Relaxed structures: P63mc AlN(11-20) on I-42d CuInSe2(101)

3 cells of AlN(11-20) on 2 of CuInSe2(101), with [1-10-1] along [11-1]; the film is strained by −1.6% and −4.8% in the plane and +2.4% along its normal. The learned potential PET-MAD placed the film on the substrate, for up to three pairs of terminations. DFT then relaxed up to 6 Å on each side of the interface, with the rest of the substrate held and the rest of the film rigid, and the same atoms of each slab alone.

The interface (72 Al, 20 Cu, 20 In, 72 N and 40 Se atoms), relaxed in r2SCAN+rVV10:
224
Lattice="-2.893 6.4874 0 -8.6791 -6.4874 0 0 0 57.6" pbc="T T F"
Se -7.071 -4.429 6.799
Se -4.178 2.059 6.799
Cu -8.678 -5.808 7.573
Cu -5.785 0.68 7.573
Cu -8.384 -3.112 8.168
Cu -5.491 3.376 8.168
Se -7.375 -0.758 8.347
Se -1.589 -0.758 8.347
In -8.797 1.386 8.991
In -3.01 1.387 8.991
Se -10.034 -3.203 9.806
Se -7.141 3.284 9.806
In -5.808 -1.179 10.395
In -2.915 5.309 10.395
Se -10.117 0.802 11.197
Se -4.331 0.802 11.197
Cu -8.679 -3.834 11.689
Cu -5.786 2.654 11.689
Se -7.407 -1.889 12.336
Se -4.514 4.598 12.336
Cu -8.679 0.055 12.984
Cu -2.893 0.055 12.984
Se -7.233 1.921 13.475
Se -1.446 1.921 13.475
In -5.786 -2.544 14.279
In -2.893 3.944 14.279
Se -9.951 -0.599 14.926
Se -4.165 -0.599 14.926
In -8.679 -5.142 15.573
In -5.786 1.345 15.573
Se -7.233 -3.12 16.377
Se -4.34 3.367 16.377
Cu -8.679 -1.253 16.868
Cu -2.893 -1.253 16.868
Se -7.407 0.691 17.515
Se -1.621 0.691 17.515
Cu -5.786 -3.852 18.163
Cu -2.893 2.635 18.163
Se -10.126 -1.986 18.654
Se -4.34 -1.986 18.654
In -8.679 -6.451 19.457
In -5.786 0.037 19.457
Se -7.058 -4.506 20.105
Se -4.165 1.981 20.105
In -8.679 -2.562 20.752
In -5.786 3.925 20.752
Se -7.233 -0.54 21.556
Se -1.446 -0.54 21.556
Cu -8.679 1.327 22.047
Cu -2.893 1.327 22.047
Se -4.514 -3.216 22.694
Se -1.621 3.271 22.694
Cu -5.786 -1.272 23.342
Cu -2.893 5.216 23.342
Se -10.126 0.595 23.833
Se -4.34 0.595 23.833
In -8.679 -3.87 24.636
In -5.786 2.617 24.636
Se -7.058 -1.926 25.284
Se -4.165 4.561 25.284
In -8.679 0.018 25.931
In -2.893 0.018 25.931
Se -7.262 2.036 26.697
Se -1.413 2.031 26.758
Cu -5.773 -2.563 27.234
Cu -2.922 3.865 27.241
Se -10.38 -0.6 27.8
Se -4.411 -0.693 27.924
Cu -5.981 1.116 28.484
Cu -8.639 -5.096 28.599
Se -4.347 2.818 28.917
Se -7.232 -3.198 29.052
In -2.412 -1.364 29.541
In -8.705 -1.143 29.706
Se -7.238 0.809 30.474
Se -1.069 0.568 30.621
In -5.713 -3.498 31.14
In -3.094 2.066 31.139
Se -10.575 -2.17 31.181
Se -3.847 -1.846 31.637
N -4.058 1.69 33.103
N -6.113 -3.088 33.276
Al -4.839 -0.038 33.306
Al -5.243 3.162 33.333
N -8.704 -4.076 33.353
N -6.627 -0.068 33.415
Al -0.657 0.682 33.381
Al -2.605 4.652 33.425
N -4.41 4.775 33.435
Al -7.341 -1.713 33.513
N -10.581 -0.125 33.531
Al -7.023 -4.73 33.622
Al -4.952 -2.672 34.808
N -4.196 -0.905 34.84
Al -3.045 1.856 34.831
N -6.33 2.718 34.79
Al -2.334 -1.062 34.939
Al -7.108 0.977 34.853
N -2.284 3.549 34.913
Al -9.161 -3.343 34.957
N -8.364 -1.669 35.026
N -1.656 0.658 34.963
Al -9.674 -0.383 35.105
N -8.905 1.292 35.105
N -4.001 1.661 36.446
N -5.877 -2.659 36.482
Al -7.314 -1.476 36.545
Al -4.75 -0.07 36.465
N -6.574 0.237 36.518
Al -0.614 0.698 36.539
Al -5.435 2.85 36.476
Al -2.865 4.295 36.531
N -4.704 4.57 36.526
Al -6.669 -4.345 36.587
N -8.517 -4.108 36.555
N -10.77 -0.507 36.59
Al -9.114 -3.283 38.113
Al -4.926 -2.546 38.099
N -8.327 -1.587 38.115
Al -2.36 -1.119 38.115
N -4.194 -0.831 38.096
Al -9.753 -0.387 38.136
N -1.599 0.581 38.119
Al -7.154 1.041 38.099
N -8.993 1.314 38.145
Al -3.035 1.761 38.08
N -6.393 2.745 38.089
N -2.279 3.468 38.105
Al -6.692 -4.362 39.698
N -8.532 -4.088 39.698
N -5.924 -2.663 39.698
Al -7.352 -1.471 39.698
N -10.745 -0.501 39.698
Al -4.763 -0.037 39.698
N -6.603 0.237 39.698
Al -0.601 0.692 39.698
N -3.995 1.662 39.698
Al -5.423 2.854 39.698
Al -2.834 4.288 39.698
N -4.674 4.561 39.698
Al -9.103 -3.281 41.286
Al -4.941 -2.552 41.285
N -8.335 -1.582 41.285
Al -2.352 -1.118 41.286
N -4.192 -0.845 41.286
Al -9.762 -0.39 41.285
N -1.584 0.58 41.285
Al -7.174 1.044 41.286
N -9.014 1.318 41.286
Al -3.012 1.773 41.285
N -6.406 2.743 41.285
N -2.263 3.48 41.286
Al -6.692 -4.362 42.874
N -8.532 -4.088 42.874
N -5.924 -2.663 42.873
Al -7.352 -1.471 42.873
N -10.745 -0.501 42.873
Al -4.763 -0.037 42.874
N -6.603 0.237 42.874
Al -0.601 0.692 42.873
N -3.995 1.662 42.873
Al -5.423 2.854 42.873
Al -2.834 4.288 42.874
N -4.674 4.561 42.874
Al -9.103 -3.281 44.462
Al -4.941 -2.552 44.461
N -8.335 -1.582 44.461
Al -2.352 -1.118 44.462
N -4.192 -0.845 44.462
Al -9.762 -0.39 44.461
N -1.584 0.58 44.461
Al -7.174 1.044 44.462
N -9.014 1.318 44.462
Al -3.012 1.773 44.461
N -6.406 2.743 44.461
N -2.263 3.48 44.462
Al -6.694 -4.361 46.045
N -8.532 -4.089 46.045
N -5.924 -2.664 46.044
Al -7.35 -1.472 46.044
N -10.746 -0.501 46.044
Al -4.765 -0.036 46.045
N -6.603 0.236 46.045
Al -0.6 0.691 46.044
N -3.996 1.661 46.044
Al -5.421 2.853 46.044
Al -2.837 4.289 46.045
N -4.675 4.561 46.045
Al -9.109 -3.277 47.617
Al -4.936 -2.554 47.616
N -8.326 -1.583 47.637
Al -2.359 -1.115 47.617
N -4.2 -0.839 47.638
Al -9.758 -0.392 47.616
N -1.576 0.58 47.637
Al -7.18 1.048 47.617
N -9.021 1.324 47.638
Al -3.007 1.771 47.616
N -6.398 2.742 47.637
N -2.271 3.486 47.638
N -8.539 -4.092 49.216
N -5.925 -2.671 49.213
N -10.747 -0.509 49.213
N -6.61 0.232 49.216
N -3.997 1.653 49.213
N -4.681 4.557 49.216
Al -6.706 -4.364 49.253
Al -7.345 -1.481 49.253
Al -4.777 -0.039 49.253
Al -0.595 0.682 49.253
Al -5.417 2.844 49.253
Al -2.849 4.286 49.253
Al -9.197 -3.15 50.647
Al -4.786 -2.535 50.645
Al -2.447 -0.988 50.647
Al -9.608 -0.373 50.645
Al -7.269 1.175 50.647
Al -2.857 1.79 50.645
N -8.317 -1.608 50.819
N -4.226 -0.851 50.819
N -1.567 0.554 50.819
N -9.048 1.312 50.819
N -6.389 2.717 50.819
N -2.297 3.474 50.819

The strained slab of P63mc AlN(11-20) alone (72 Al and 72 N atoms), relaxed in r2SCAN+rVV10:
144
Lattice="-2.893 6.4874 0 -8.6791 -6.4874 0 0 0 30.72" pbc="T T F"
N -8.565 -4.096 6.606
N -5.904 -2.692 6.606
N -10.726 -0.529 6.606
N -6.637 0.229 6.606
N -3.976 1.633 6.606
N -4.708 4.554 6.606
Al -6.782 -4.238 6.777
Al -7.199 -1.457 6.777
Al -4.853 0.087 6.777
Al -0.449 0.705 6.777
Al -5.271 2.868 6.777
Al -2.925 4.412 6.777
Al -9.117 -3.285 8.177
Al -4.933 -2.566 8.177
N -8.334 -1.595 8.22
Al -2.367 -1.123 8.177
N -4.2 -0.853 8.22
Al -9.755 -0.404 8.177
N -1.584 0.568 8.22
Al -7.189 1.039 8.177
N -9.022 1.309 8.22
Al -3.005 1.759 8.177
N -6.406 2.73 8.22
N -2.272 3.471 8.22
Al -6.699 -4.362 9.813
N -8.541 -4.085 9.797
N -5.913 -2.669 9.797
Al -7.346 -1.477 9.813
N -10.735 -0.506 9.796
Al -4.771 -0.037 9.813
N -6.613 0.239 9.797
Al -0.595 0.685 9.813
N -3.985 1.656 9.797
Al -5.417 2.848 9.813
Al -2.842 4.288 9.813
N -4.684 4.564 9.797
Al -9.105 -3.284 11.388
Al -4.941 -2.557 11.388
N -8.333 -1.586 11.393
Al -2.355 -1.121 11.388
N -4.194 -0.847 11.393
Al -9.762 -0.394 11.388
N -1.583 0.577 11.393
Al -7.176 1.041 11.388
N -9.016 1.315 11.393
Al -3.012 1.768 11.388
N -6.405 2.739 11.393
N -2.265 3.478 11.393
Al -6.692 -4.364 12.979
N -8.531 -4.09 12.979
N -5.924 -2.665 12.978
Al -7.352 -1.473 12.978
N -10.745 -0.503 12.978
Al -4.763 -0.039 12.979
N -6.603 0.235 12.979
Al -0.601 0.69 12.978
N -3.995 1.66 12.978
Al -5.423 2.852 12.978
Al -2.834 4.286 12.979
N -4.674 4.559 12.979
Al -9.102 -3.283 14.566
Al -4.941 -2.554 14.566
N -8.335 -1.584 14.566
Al -2.352 -1.12 14.566
N -4.192 -0.847 14.566
Al -9.762 -0.392 14.566
N -1.584 0.578 14.566
Al -7.174 1.042 14.566
N -9.014 1.316 14.566
Al -3.012 1.771 14.566
N -6.406 2.741 14.566
N -2.263 3.478 14.566
Al -6.692 -4.364 16.154
N -8.531 -4.09 16.154
N -5.924 -2.665 16.154
Al -7.352 -1.473 16.154
N -10.745 -0.503 16.154
Al -4.763 -0.039 16.154
N -6.603 0.235 16.154
Al -0.601 0.69 16.154
N -3.995 1.66 16.154
Al -5.423 2.852 16.154
Al -2.834 4.286 16.154
N -4.674 4.559 16.154
Al -9.102 -3.283 17.742
Al -4.941 -2.554 17.741
N -8.335 -1.584 17.741
Al -2.352 -1.12 17.742
N -4.192 -0.847 17.742
Al -9.762 -0.392 17.741
N -1.584 0.578 17.741
Al -7.174 1.042 17.742
N -9.014 1.316 17.742
Al -3.012 1.771 17.741
N -6.406 2.741 17.741
N -2.263 3.478 17.742
Al -6.694 -4.363 19.325
N -8.532 -4.091 19.326
N -5.924 -2.666 19.324
Al -7.35 -1.474 19.324
N -10.746 -0.503 19.324
Al -4.765 -0.038 19.325
N -6.603 0.234 19.326
Al -0.6 0.689 19.324
N -3.995 1.659 19.324
Al -5.421 2.851 19.324
Al -2.837 4.287 19.325
N -4.675 4.559 19.326
Al -9.109 -3.279 20.898
Al -4.936 -2.556 20.897
N -8.326 -1.585 20.917
Al -2.359 -1.117 20.898
N -4.2 -0.841 20.918
Al -9.758 -0.394 20.897
N -1.576 0.578 20.917
Al -7.18 1.045 20.898
N -9.021 1.321 20.918
Al -3.007 1.769 20.897
N -6.398 2.74 20.917
N -2.271 3.484 20.918
Al -6.706 -4.366 22.533
N -8.539 -4.095 22.496
N -5.925 -2.674 22.493
Al -7.345 -1.483 22.533
N -10.747 -0.511 22.493
Al -4.777 -0.041 22.533
N -6.61 0.23 22.496
Al -0.595 0.68 22.533
N -3.997 1.651 22.493
Al -5.416 2.842 22.533
Al -2.849 4.284 22.533
N -4.681 4.555 22.496
Al -9.197 -3.152 23.927
Al -4.786 -2.537 23.925
Al -2.447 -0.99 23.927
Al -9.608 -0.375 23.925
Al -7.269 1.172 23.927
Al -2.857 1.788 23.925
N -8.317 -1.61 24.1
N -4.226 -0.853 24.099
N -1.567 0.552 24.1
N -9.048 1.31 24.099
N -6.389 2.715 24.1
N -2.297 3.472 24.099

The interface (72 Al, 20 Cu, 20 In, 72 N and 40 Se atoms), relaxed in r2SCAN+rVV10:
224
Lattice="-2.893 6.4874 0 -8.6791 -6.4874 0 0 0 57.6" pbc="T T F"
Se -7.294 -0.687 6.605
Se -1.508 -0.687 6.605
Se -9.864 -3.128 7.773
Se -6.971 3.359 7.773
In -8.242 1.174 7.981
In -2.456 1.174 7.981
In -5.763 -1.331 8.548
In -2.87 5.156 8.548
Se -10.252 0.78 9.509
Se -4.465 0.78 9.509
Cu -8.823 -3.772 9.83
Cu -5.93 2.715 9.83
Se -7.387 -1.92 10.543
Se -4.494 4.567 10.543
Cu -8.661 0.029 11.172
Cu -2.875 0.029 11.172
Se -7.245 1.921 11.7
Se -1.458 1.921 11.7
In -5.786 -2.544 12.494
In -2.893 3.944 12.494
Se -9.951 -0.599 13.142
Se -4.165 -0.599 13.142
In -8.679 -5.142 13.789
In -5.786 1.345 13.789
Se -7.233 -3.12 14.593
Se -4.34 3.367 14.593
Cu -8.679 -1.253 15.084
Cu -2.893 -1.253 15.084
Se -7.407 0.691 15.731
Se -1.621 0.691 15.731
Cu -5.786 -3.852 16.378
Cu -2.893 2.635 16.378
Se -10.126 -1.986 16.869
Se -4.34 -1.986 16.869
In -8.679 -6.451 17.673
In -5.786 0.037 17.673
Se -7.058 -4.506 18.32
Se -4.165 1.981 18.32
In -8.679 -2.562 18.968
In -5.786 3.925 18.968
Se -7.233 -0.54 19.771
Se -1.446 -0.54 19.771
Cu -8.679 1.327 20.262
Cu -2.893 1.327 20.262
Se -4.514 -3.216 20.91
Se -1.621 3.271 20.91
Cu -5.786 -1.272 21.557
Cu -2.893 5.216 21.557
Se -10.126 0.595 22.048
Se -4.34 0.595 22.048
In -8.679 -3.87 22.852
In -5.786 2.617 22.852
Se -7.058 -1.926 23.499
Se -4.165 4.561 23.499
In -8.679 0.018 24.147
In -2.893 0.018 24.147
Se -7.233 2.041 24.95
Se -1.446 2.041 24.95
Cu -5.786 -2.58 25.441
Cu -2.893 3.907 25.441
Se -10.3 -0.636 26.089
Se -4.514 -0.636 26.089
Cu -5.754 1.335 26.715
Cu -8.727 -5.226 26.758
Se -7.308 -3.306 27.106
Se -4.3 3.176 27.257
In -8.762 -1.362 28.04
In -2.804 -1.24 28.005
Se -7.155 0.595 28.543
Se -1.297 0.769 28.754
In -5.741 -3.773 29.103
In -2.999 2.659 29.495
Cu -5.564 -0.163 30.04
Se -4.148 -1.989 30.134
Se -10.146 -1.794 30.228
Cu -8.24 -6.136 30.297
Se -7.071 -4.284 31.197
Se -4.689 1.667 31.183
Cu -8.464 -2.657 31.922
Cu -6.579 2.844 31.888
Al -5.883 -3.022 33.539
N -5.202 -1.353 33.498
N -2.505 0.176 33.534
Al -3.829 1.446 33.483
N -7.437 2.187 33.495
N -9.234 -2.136 33.569
Al -3.397 -1.393 33.618
N -10.07 0.622 33.641
N -3.138 3.161 33.577
Al -10.716 -1.052 33.72
Al -8.293 0.596 33.703
Al -1.415 2.73 33.734
Al -5.707 -0.486 35.042
N -4.931 1.228 35.035
Al -7.669 -4.92 35.135
N -6.883 -3.216 35.102
Al -8.265 -1.988 35.149
N -7.55 -0.265 35.144
Al -1.581 0.192 35.131
Al -6.393 2.38 35.054
N -5.674 4.099 35.08
N -9.483 -4.608 35.211
Al -3.835 3.796 35.151
N -3.077 5.477 35.231
Al -5.894 -3.039 36.691
N -9.29 -2.077 36.723
Al -3.34 -1.602 36.708
N -5.178 -1.308 36.682
N -2.566 0.089 36.728
Al -8.129 0.56 36.734
Al -3.992 1.281 36.692
N -7.349 2.258 36.685
N -3.247 2.985 36.74
Al -10.721 -0.879 36.761
N -9.965 0.822 36.754
Al -1.406 2.72 36.757
Al -7.654 -4.842 38.312
N -9.496 -4.58 38.323
N -6.875 -3.145 38.294
Al -8.309 -1.958 38.311
Al -5.726 -0.527 38.296
N -7.565 -0.249 38.314
Al -1.575 0.201 38.306
N -4.964 1.174 38.298
Al -6.392 2.364 38.297
Al -3.816 3.798 38.313
N -5.656 4.077 38.299
N -3.041 5.494 38.327
Al -5.909 -3.039 39.896
N -9.303 -2.069 39.896
Al -3.32 -1.605 39.897
N -5.16 -1.331 39.896
Al -10.73 -0.876 39.896
N -2.552 0.094 39.896
Al -8.142 0.557 39.897
N -9.982 0.831 39.896
Al -3.98 1.286 39.896
N -7.374 2.256 39.896
Al -1.392 2.72 39.897
N -3.231 2.994 39.896
Al -7.66 -4.849 41.484
N -9.5 -4.575 41.484
N -6.892 -3.15 41.484
Al -8.32 -1.957 41.484
Al -5.731 -0.524 41.484
N -7.571 -0.25 41.484
Al -1.569 0.205 41.484
N -4.963 1.175 41.484
Al -6.391 2.367 41.484
Al -3.803 3.801 41.484
N -5.642 4.075 41.484
N -3.034 5.5 41.484
Al -5.909 -3.039 43.072
N -9.303 -2.069 43.072
Al -3.32 -1.605 43.072
N -5.16 -1.331 43.072
Al -10.73 -0.876 43.072
N -2.552 0.094 43.072
Al -8.142 0.557 43.072
N -9.982 0.831 43.072
Al -3.98 1.286 43.072
N -7.374 2.256 43.072
Al -1.392 2.72 43.072
N -3.231 2.994 43.072
Al -7.66 -4.849 44.66
N -9.5 -4.575 44.66
N -6.892 -3.15 44.659
Al -8.32 -1.957 44.659
Al -5.731 -0.524 44.66
N -7.571 -0.25 44.66
Al -1.569 0.205 44.659
N -4.963 1.175 44.659
Al -6.391 2.367 44.659
Al -3.803 3.801 44.66
N -5.642 4.075 44.66
N -3.034 5.5 44.659
Al -5.907 -3.04 46.242
N -9.303 -2.069 46.242
Al -3.323 -1.604 46.243
N -5.16 -1.332 46.243
Al -10.729 -0.877 46.242
N -2.553 0.093 46.242
Al -8.144 0.559 46.243
N -9.982 0.83 46.243
Al -3.979 1.285 46.242
N -7.375 2.256 46.242
Al -1.394 2.721 46.243
N -3.232 2.993 46.243
Al -7.666 -4.845 47.816
N -9.507 -4.569 47.836
N -6.884 -3.151 47.835
Al -8.315 -1.96 47.815
Al -5.738 -0.52 47.816
N -7.579 -0.244 47.836
Al -1.564 0.203 47.815
N -4.955 1.174 47.835
Al -6.386 2.365 47.815
Al -3.809 3.805 47.816
N -5.65 4.081 47.836
N -3.026 5.499 47.835
N -9.304 -2.077 49.411
N -5.167 -1.335 49.414
N -2.554 0.085 49.411
N -9.989 0.827 49.414
N -7.375 2.248 49.411
N -3.238 2.989 49.414
Al -5.902 -3.049 49.451
Al -3.335 -1.607 49.451
Al -10.724 -0.886 49.451
Al -8.156 0.556 49.451
Al -3.974 1.276 49.451
Al -1.406 2.718 49.451
Al -7.755 -4.718 50.845
Al -8.165 -1.941 50.843
Al -5.826 -0.393 50.845
Al -1.415 0.222 50.843
Al -6.236 2.384 50.843
Al -3.897 3.932 50.845
N -6.875 -3.176 51.018
N -7.605 -0.256 51.017
N -4.946 1.149 51.018
N -0.855 1.906 51.017
N -5.676 4.069 51.017
N -3.017 5.474 51.018
